Relaxed point defects in IPBa2 (R-3m)

Each is one defect in a periodic cell, named by the atoms that it adds and removes. Nearby atoms may have rearranged, and its site needn't be the most stable one. Unless it was free, the lattice is the bulk crystal's, which may come from another functional.

One interstitial H atom (Ba24HI12P12, charge +1), loosely relaxed in r2SCAN+rVV10:
49
Lattice="9.4555 0 0 4.7277 8.1887 0 0 0 24.7337" pbc="T T T"
I 7.065 4.082 0.047
Ba 7.081 1.348 2.52
Ba 2.345 1.359 2.512
Ba 4.703 5.465 2.519
Ba 9.446 5.459 2.523
P 4.704 2.719 4.144
P 9.428 2.717 4.146
P 7.064 6.811 4.146
P 11.792 6.811 4.153
Ba 7.054 4.074 5.831
Ba 11.783 4.071 5.832
Ba 9.416 8.169 5.833
Ba 14.148 8.168 5.832
I 2.331 1.35 8.293
I 7.063 1.35 8.293
I 4.699 5.445 8.292
I 9.426 5.446 8.291
Ba 4.719 2.727 10.748
Ba 9.448 2.724 10.75
Ba 7.081 6.826 10.749
Ba 11.812 6.825 10.75
P 7.075 4.086 12.435
P 11.802 4.088 12.434
P 9.441 8.178 12.434
P 14.163 8.178 12.434
Ba 2.336 1.345 14.055
Ba 7.067 1.352 14.059
Ba 4.706 5.443 14.06
Ba 9.427 5.442 14.061
I 11.816 6.824 16.54
I 4.675 2.7 16.587
I 9.483 2.705 16.594
I 7.085 6.857 16.589
Ba 7.093 4.097 18.933
Ba 11.816 4.189 18.967
Ba 9.525 8.148 18.966
Ba 14.105 8.147 18.96
P 2.345 1.36 20.666
P 7.079 1.356 20.651
P 4.719 5.455 20.653
P 9.444 5.458 20.657
H 2.339 1.342 22.113
Ba 4.781 2.759 22.35
Ba 9.335 2.775 22.354
Ba 7.071 6.709 22.359
Ba 11.804 6.81 22.381
I 0.007 0.003 24.731
I 4.681 0.003 24.72
I 2.344 4.057 24.721

One interstitial H atom (Ba24HI12P12, charge -1), relaxed in r2SCAN+rVV10:
49
Lattice="9.4555 0 0 4.7277 8.1887 0 0 0 24.7337" pbc="T T T"
Ba 2.358 1.384 2.475
Ba 7.085 1.551 2.506
Ba 4.865 5.395 2.505
Ba 9.308 5.396 2.496
H 7.066 4.109 2.98
P 11.822 6.845 4.085
P 4.583 2.67 4.201
P 9.57 2.691 4.212
P 7.096 6.972 4.215
Ba 7.065 4.097 5.59
Ba 9.437 0.007 5.782
Ba 11.801 4.154 5.799
Ba 9.475 8.174 5.795
I 2.368 1.38 8.288
I 7.093 1.41 8.266
I 4.759 5.46 8.265
I 9.416 5.453 8.262
Ba 4.737 2.743 10.685
Ba 9.464 2.741 10.686
Ba 7.099 6.837 10.686
Ba 11.828 6.836 10.672
P 4.729 0.001 12.372
P 9.45 0 12.372
P 7.09 4.097 12.379
P 11.818 4.1 12.373
Ba 2.35 1.356 14.006
Ba 7.078 1.357 14.01
Ba 4.714 5.451 14.01
Ba 9.443 5.452 14.009
I 4.728 2.736 16.48
I 9.451 2.735 16.481
I 7.089 6.827 16.479
I 11.816 6.828 16.474
Ba 4.744 0.013 18.937
Ba 9.46 0.012 18.937
Ba 2.375 4.114 18.937
Ba 7.104 4.111 18.948
P 2.361 1.369 20.559
P 7.09 1.367 20.579
P 4.723 5.466 20.579
P 9.459 5.468 20.581
Ba 4.704 2.72 22.262
Ba 9.454 2.719 22.263
Ba 7.078 6.834 22.263
Ba 11.808 6.821 22.279
I 7.088 4.1 24.538
I 4.73 0.008 24.716
I 11.814 4.112 24.713
I 14.162 8.188 24.717
